Relaxed surfaces of SbTe2Li7 (Imm2)

Miller indices refer to the conventional cell with roughly a = 4.6 Å, b = 6.5 Å, c = 13.9 Å. A slab's termination, or an adsorbate's site, needn't be the most stable one. Unless it was free, the lattice is the bulk crystal's, which may come from another functional.

A (013) slab (21 Li, 3 Sb and 6 Te atoms), relaxed in r2SCAN with the first 10 atoms held:
30
Lattice="4.5912 0 0 2.2956 12.0974 0 0 0 24.6454" pbc="T T F"
Li 2.296 9.631 10.928
Li 2.296 1.328 11.105
Li 4.591 5.683 11.059
Te 4.591 2.932 11.872
Te 2.296 6.863 12.017
Sb 4.591 10.829 12.113
Li 4.591 0.255 12.832
Li 4.591 8.167 12.797
Li 2.296 4.202 13.116
Li 2.296 9.706 13.717
Li 2.296 4.315 7.171
Li 4.591 0.12 7.576
Li 4.591 8.125 7.571
Te 2.296 9.58 8.144
Te 2.296 1.498 8.253
Sb 4.591 5.447 8.304
Li 4.591 2.809 8.895
Li 2.296 6.923 9
Li 4.591 10.839 9.247
Li 2.296 4.254 9.837
Li 4.591 3.335 14.549
Li 2.296 6.697 14.853
Li 4.591 10.889 14.861
Li 2.296 1.467 15.358
Te 4.591 8.252 15.782
Te 4.591 0.064 15.876
Sb 2.296 4.081 16.025
Li 4.591 5.59 16.534
Li 2.296 9.521 16.724
Li 4.591 2.636 17.093

A (100) slab (35 Li, 5 Sb and 10 Te atoms), relaxed in r2SCAN:
50
Lattice="6.6086 0 0 0 13.8683 0 0 0 23.4623" pbc="T T F"
Li 1.55 2.088 7.046
Li 5.058 2.088 7.046
Te 0 9.083 7.06
Sb 0 13.82 7.177
Te 0 4.375 7.256
Li 1.383 11.586 7.316
Li 5.226 11.586 7.316
Li 1.404 6.655 7.448
Li 5.204 6.655 7.448
Li 3.304 9.037 7.535
Te 3.304 2.183 9.344
Li 0 1.96 9.415
Li 1.74 4.534 9.439
Li 4.868 4.534 9.439
Sb 3.304 6.933 9.426
Li 1.436 9.025 9.45
Li 5.172 9.025 9.45
Te 3.304 11.223 9.397
Li 1.632 13.635 9.407
Li 4.977 13.635 9.407
Sb 0 0.011 11.731
Li 1.812 2.076 11.731
Li 4.796 2.076 11.731
Te 0 4.334 11.731
Li 1.616 6.62 11.731
Li 4.993 6.62 11.731
Li 3.304 8.918 11.731
Te 0 9.127 11.731
Li 1.526 11.59 11.731
Li 5.083 11.59 11.731
Li 0 1.96 14.047
Li 1.74 4.534 14.023
Li 4.868 4.534 14.023
Sb 3.304 6.933 14.037
Li 1.436 9.025 14.013
Li 5.172 9.025 14.013
Te 3.304 2.183 14.119
Te 3.304 11.223 14.065
Li 1.632 13.635 14.055
Li 4.977 13.635 14.055
Li 3.304 9.037 15.928
Li 1.404 6.655 16.014
Li 5.204 6.655 16.014
Li 1.383 11.586 16.147
Li 5.226 11.586 16.147
Te 0 4.375 16.206
Sb 0 13.82 16.286
Li 1.55 2.088 16.416
Li 5.058 2.088 16.416
Te 0 9.083 16.403

A (013) slab (42 Li, 6 Sb and 12 Te atoms), relaxed in r2SCAN with the first 22 atoms held:
60
Lattice="9.1823 0 0 2.2956 12.0974 0 0 0 25.6439" pbc="T T F"
Li 2.296 9.706 10.928
Li 6.887 9.706 10.928
Li 4.591 2.949 11.926
Li 9.182 2.949 11.926
Li 2.296 6.743 12.104
Li 6.887 6.743 12.104
Li 4.591 11.098 12.058
Li 9.182 11.098 12.058
Te 4.591 8.347 12.871
Te 9.182 8.347 12.871
Te 4.591 0.181 13.015
Te 9.182 0.181 13.015
Sb 2.296 4.146 13.111
Sb 6.887 4.146 13.111
Li 2.296 1.485 13.796
Li 6.887 1.485 13.796
Li 4.591 5.67 13.83
Li 9.182 5.67 13.83
Li 2.296 9.618 14.115
Li 6.887 9.618 14.115
Li 4.591 3.024 14.716
Li 9.182 3.024 14.716
Li 2.29 4.171 7.829
Li 6.888 9.732 8.206
Li 2.289 9.776 8.156
Li 6.892 1.394 8.447
Li 2.287 1.285 8.645
Li 4.721 5.592 8.666
Li 9.059 5.593 8.704
Te 4.522 2.919 8.964
Te 9.247 2.924 8.977
Te 2.296 6.767 9.024
Te 6.889 6.965 9.245
Sb 4.576 10.806 9.304
Sb 9.191 10.871 9.27
Li 4.571 8.194 10.03
Li 9.199 8.235 10.016
Li 4.599 0.213 10.08
Li 9.17 0.222 10.089
Li 6.878 4.209 10.312
Li 2.305 4.175 10.459
Li 4.585 8.425 15.629
Li 2.316 4.385 15.843
Li 4.657 0.035 15.909
Li 9.114 0.036 15.906
Li 6.867 4.346 15.863
Li 9.187 8.411 15.93
Te 2.314 1.68 16.646
Te 6.875 1.615 16.711
Te 9.18 5.461 16.746
Te 4.592 5.586 16.887
Sb 2.356 9.582 16.935
Sb 6.827 9.575 16.923
Li 4.595 11.086 17.172
Li 2.2 6.94 17.282
Li 6.978 6.937 17.257
Li 9.178 10.83 17.599
Li 4.596 2.915 17.69
Li 9.182 2.873 17.66
Li 4.595 8.524 18.224

A (110) slab (42 Li, 6 Sb and 12 Te atoms), relaxed in r2SCAN with the first 22 atoms held:
60
Lattice="8.0169 0 0 -0.0601 13.9201 0 0 0 25.5916" pbc="T T F"
Li 2.939 4.843 10.911
Li 6.918 11.803 10.911
Li 4.223 2.375 11.776
Li 0.184 9.336 11.776
Li 0.216 0.188 11.858
Li 7.931 4.753 11.911
Li 4.194 7.148 11.858
Li 3.892 11.713 11.911
Te 5.412 0.111 12.796
Te 1.546 2.52 12.796
Sb 5.29 4.693 12.796
Te 1.373 7.072 12.796
Te 5.524 9.48 12.796
Sb 1.252 11.653 12.796
Li 6.878 2.523 13.734
Li 6.653 6.955 13.68
Li 2.84 9.483 13.734
Li 2.614 13.915 13.68
Li 2.749 4.916 13.816
Li 6.727 11.876 13.816
Li 4.254 2.577 14.681
Li 0.215 9.537 14.681
Li 1.458 7.07 7.646
Li 6.818 11.768 8.012
Li 2.907 4.581 8.072
Li 2.758 0.044 8.373
Li 6.853 2.308 8.353
Li 6.539 6.993 8.427
Li 2.81 9.449 8.631
Te 0.199 4.798 8.925
Te 0.049 9.281 8.85
Te 4.119 2.418 8.994
Sb 3.9 6.958 8.983
Sb 0.045 13.917 9.042
Te 4.236 11.685 9.096
Li 5.521 0.184 9.946
Li 1.432 2.229 9.934
Li 5.366 9.239 9.912
Li 5.51 4.728 9.957
Li 1.559 11.853 10.027
Li 1.371 7.156 10.161
Li 1.552 7.078 15.425
Li 1.212 2.464 15.644
Li 5.534 4.843 15.604
Li 1.421 11.856 15.61
Li 5.462 0.142 15.651
Li 5.256 9.54 15.677
Te 2.748 0.266 16.535
Sb 6.599 2.482 16.526
Te 6.917 7.237 16.609
Sb 2.6 9.379 16.641
Te 6.675 11.752 16.598
Te 2.704 4.867 16.74
Li 4.211 7.189 17.046
Li 7.974 4.669 17.114
Li 0.009 0.255 17.186
Li 3.941 11.761 17.234
Li 0.038 9.694 17.523
Li 4.123 2.468 17.579
Li 1.463 7.184 17.941

A (015) slab (28 Li, 4 Sb and 8 Te atoms), relaxed in r2SCAN with the first 15 atoms held:
40
Lattice="4.5912 0 0 2.2956 17.9175 0 0 0 25.2919" pbc="T T F"
Li 4.591 0.191 11.055
Sb 2.296 12.549 11.231
Li 2.296 7.297 11.289
Li 4.591 14.191 11.612
Te 4.591 8.653 11.976
Li 4.591 3.05 12.255
Li 2.296 10.093 12.463
Te 2.296 4.78 12.665
Li 4.591 17.222 12.884
Li 4.591 11.791 13.037
Li 4.591 6.285 13.613
Sb 4.591 0.725 13.789
Li 2.296 13.391 13.847
Li 2.296 2.367 14.169
Te 4.591 14.747 14.533
Li 2.296 8.933 7.301
Te 4.591 10.486 7.613
Li 4.591 5.18 7.74
Li 2.296 11.657 8.499
Sb 2.296 6.465 8.649
Li 4.591 8.113 8.97
Li 2.296 1.118 9.06
Te 4.591 2.57 9.473
Li 2.296 4.029 9.803
Li 2.296 15.068 9.993
Te 4.591 16.594 10.239
Li 4.591 11.123 10.273
Li 4.591 5.695 10.355
Li 2.296 16.084 14.452
Li 4.591 9.159 14.754
Li 2.296 5.412 15.327
Te 2.296 10.925 15.313
Li 4.591 17.871 15.421
Li 4.591 12.338 15.981
Li 4.591 1.822 16.226
Sb 4.591 6.901 16.51
Li 2.296 8.466 16.54
Te 2.296 2.949 17.09
Li 4.591 4.335 17.099
Li 2.296 5.972 17.886
